Relaxed structures: Fm-3m Al(100) on Cmcm BaCu4S3(010)

10 cells of Al(100) on 2 of BaCu4S3(010), with [001] along [100]; the film is strained by +1.4% and −1.3% in the plane and +0.1% along its normal. The learned potential PET-MAD placed the film on the substrate, for up to three pairs of terminations. DFT then relaxed up to 6 Å on each side of the interface, with the rest of the substrate held and the rest of the film rigid, and the same atoms of each slab alone.

The interface (Al60Ba16Cu64S48), relaxed in r2SCAN+rVV10:
188
Lattice="3.9271 0 0 0 20.1642 0 0 0 53.76" pbc="T T F"
Ba 1.961 7.564 6.818
Ba 1.961 17.646 6.818
S 3.924 5.334 7.306
S 3.924 9.792 7.309
S 3.924 15.416 7.306
S 3.924 19.874 7.309
Cu 1.959 0.532 8.06
Cu 1.958 4.506 8.056
Cu 1.959 10.614 8.06
Cu 1.958 14.588 8.056
S 1.959 2.521 9.086
S 1.959 12.604 9.086
Cu 3.926 6.288 9.386
Cu 0.006 8.836 9.386
Cu 3.926 16.371 9.386
Cu 0.006 18.918 9.386
Cu 3.92 1.277 9.578
Cu 3.924 3.766 9.578
Cu 3.92 11.359 9.578
Cu 3.924 13.848 9.578
S 1.964 7.561 10.156
S 1.964 17.643 10.156
Cu 1.962 5.28 10.8
Cu 1.963 9.84 10.804
Cu 1.962 15.362 10.8
Cu 1.963 19.922 10.804
S 0 0.512 11.683
S 0 4.529 11.683
S 0 10.595 11.683
S 0 14.611 11.683
Ba 0 7.562 13.056
Ba 0 17.644 13.056
Ba 1.964 2.521 13.151
Ba 1.964 12.603 13.151
S 1.964 5.554 14.524
S 1.964 9.57 14.524
S 1.964 15.636 14.524
S 1.964 19.652 14.524
Cu 0 0.223 15.344
Cu 0 4.819 15.344
Cu 0 10.305 15.344
Cu 0 14.901 15.344
S 0 2.521 15.845
S 0 12.603 15.845
Cu 1.964 6.32 16.648
Cu 1.964 8.803 16.648
Cu 1.964 16.402 16.648
Cu 1.964 18.885 16.648
Cu 1.964 1.279 16.695
Cu 1.964 3.762 16.695
Cu 1.964 11.361 16.695
Cu 1.964 13.844 16.695
S 0 7.562 17.498
S 0 17.644 17.498
Cu 0 5.264 17.999
Cu 0 9.86 17.999
Cu 0 15.346 17.999
Cu 0 19.942 17.999
S 1.964 0.512 18.818
S 1.964 4.529 18.818
S 1.964 10.595 18.818
S 1.964 14.611 18.818
Ba 1.964 7.562 20.191
Ba 1.964 17.644 20.191
Ba 0 2.521 20.287
Ba 0 12.603 20.287
S 0 5.554 21.66
S 0 9.57 21.66
S 0 15.636 21.66
S 0 19.652 21.66
Cu 1.964 0.223 22.479
Cu 1.964 4.819 22.479
Cu 1.964 10.305 22.479
Cu 1.964 14.901 22.479
S 1.964 2.521 22.98
S 1.964 12.603 22.98
Cu 0 1.279 23.83
Cu 0 3.762 23.83
Cu 0 6.32 23.783
Cu 0 8.803 23.783
Cu 0 11.361 23.83
Cu 0 13.844 23.83
Cu 0 16.402 23.783
Cu 0 18.885 23.783
S 1.964 7.562 24.633
S 1.964 17.644 24.633
Cu 1.964 5.264 25.134
Cu 1.964 9.86 25.134
Cu 1.964 15.346 25.134
Cu 1.964 19.942 25.134
S 0 0.512 25.953
S 0 4.529 25.953
S 0 10.595 25.953
S 0 14.611 25.953
Ba 0 7.562 27.326
Ba 0 17.644 27.326
Ba 1.964 2.521 27.422
Ba 1.964 12.603 27.422
S 1.964 5.554 28.795
S 1.964 9.57 28.795
S 1.964 15.636 28.795
S 1.964 19.652 28.795
Cu 0.001 0.259 29.622
Cu 0.002 14.869 29.625
Cu 3.925 4.804 29.652
Cu 3.925 10.322 29.651
S 0.002 2.524 30.3
S 0 12.604 30.299
Cu 1.971 6.306 30.916
Cu 1.97 8.839 30.924
Cu 1.961 16.378 30.914
Cu 1.962 18.936 30.924
Cu 1.974 1.29 31.047
Cu 1.946 3.79 31.074
Cu 1.95 11.356 31.066
Cu 1.975 13.857 31.05
S 3.926 17.646 31.343
S 0.005 7.563 31.408
Cu 0.007 5.627 32.503
Cu 0.004 9.492 32.512
Cu 3.925 15.766 32.512
Cu 0.001 19.516 32.529
S 1.965 0.244 33.084
S 1.97 4.753 33.141
S 1.967 10.374 33.129
S 1.962 14.884 33.094
Ba 0.003 2.475 33.729
Ba 0.001 12.651 33.723
Al 1.953 5.595 36.766
Al 3.917 7.61 36.764
Al 1.953 9.625 36.765
Al 3.918 15.661 36.769
Al 1.954 17.69 36.75
Al 3.918 19.719 36.771
Al 1.955 1.588 36.86
Al 1.955 13.627 36.854
Al 3.917 3.614 36.974
Al 3.917 11.603 36.983
Al 1.954 7.609 38.827
Al 1.954 15.684 38.822
Al 3.918 17.69 38.813
Al 1.954 19.697 38.824
Al 3.918 1.545 38.887
Al 1.954 3.59 38.92
Al 3.917 5.626 38.864
Al 3.917 9.59 38.866
Al 1.954 11.628 38.923
Al 3.918 13.673 38.886
Al 1.954 1.549 40.906
Al 3.917 3.575 40.916
Al 1.954 5.601 40.897
Al 3.917 7.608 40.895
Al 1.954 9.615 40.898
Al 3.917 11.642 40.918
Al 1.954 13.668 40.906
Al 3.917 15.686 40.883
Al 1.954 17.69 40.875
Al 3.917 19.695 40.884
Al 3.917 1.558 42.961
Al 1.954 3.575 42.961
Al 3.917 5.591 42.961
Al 1.954 7.608 42.961
Al 3.917 9.624 42.961
Al 1.954 11.64 42.961
Al 3.917 13.657 42.961
Al 1.954 15.673 42.961
Al 3.917 17.69 42.961
Al 1.954 19.706 42.961
Al 1.954 1.558 44.973
Al 3.918 3.574 44.973
Al 1.954 5.59 44.973
Al 3.918 7.607 44.973
Al 1.954 9.623 44.973
Al 3.918 11.64 44.973
Al 1.954 13.656 44.973
Al 3.918 15.673 44.973
Al 1.954 17.689 44.973
Al 3.918 19.705 44.973
Al 3.919 1.557 47.003
Al 1.955 3.574 47.003
Al 3.919 5.59 47.003
Al 1.955 7.606 47.003
Al 3.919 9.623 47.003
Al 1.955 11.639 47.003
Al 3.919 13.656 47.003
Al 1.955 15.672 47.003
Al 3.919 17.688 47.003
Al 1.955 19.705 47.003

The strained slab of Fm-3m Al(100) alone (Al60), relaxed in r2SCAN+rVV10:
60
Lattice="3.9271 0 0 0 20.1642 0 0 0 24" pbc="T T F"
Al 1.952 1.56 6.908
Al 3.915 3.577 6.908
Al 1.952 5.593 6.908
Al 3.915 7.61 6.908
Al 1.952 9.626 6.908
Al 3.915 11.643 6.908
Al 1.952 13.659 6.908
Al 3.915 15.675 6.908
Al 1.952 17.692 6.908
Al 3.915 19.708 6.908
Al 3.915 1.56 8.936
Al 1.952 3.577 8.936
Al 3.915 5.593 8.936
Al 1.952 7.61 8.936
Al 3.915 9.626 8.936
Al 1.952 11.642 8.936
Al 3.915 13.659 8.936
Al 1.952 15.675 8.936
Al 3.915 17.692 8.936
Al 1.952 19.708 8.936
Al 1.951 1.56 10.958
Al 3.915 3.576 10.958
Al 1.951 5.593 10.958
Al 3.915 7.609 10.958
Al 1.951 9.626 10.958
Al 3.915 11.642 10.958
Al 1.951 13.659 10.958
Al 3.915 15.675 10.958
Al 1.951 17.692 10.958
Al 3.915 19.708 10.958
Al 3.914 1.56 13.01
Al 1.951 3.576 13.01
Al 3.914 5.593 13.01
Al 1.951 7.609 13.01
Al 3.914 9.625 13.01
Al 1.951 11.642 13.01
Al 3.914 13.658 13.01
Al 1.951 15.675 13.01
Al 3.914 17.691 13.01
Al 1.951 19.707 13.01
Al 1.952 1.559 15.022
Al 3.915 3.575 15.022
Al 1.952 5.592 15.022
Al 3.915 7.608 15.022
Al 1.952 9.625 15.022
Al 3.915 11.641 15.022
Al 1.952 13.658 15.022
Al 3.915 15.674 15.022
Al 1.952 17.69 15.022
Al 3.915 19.707 15.022
Al 3.916 1.558 17.052
Al 1.952 3.575 17.052
Al 3.916 5.591 17.052
Al 1.952 7.608 17.052
Al 3.916 9.624 17.052
Al 1.952 11.64 17.052
Al 3.916 13.657 17.052
Al 1.952 15.673 17.052
Al 3.916 17.69 17.052
Al 1.952 19.706 17.052
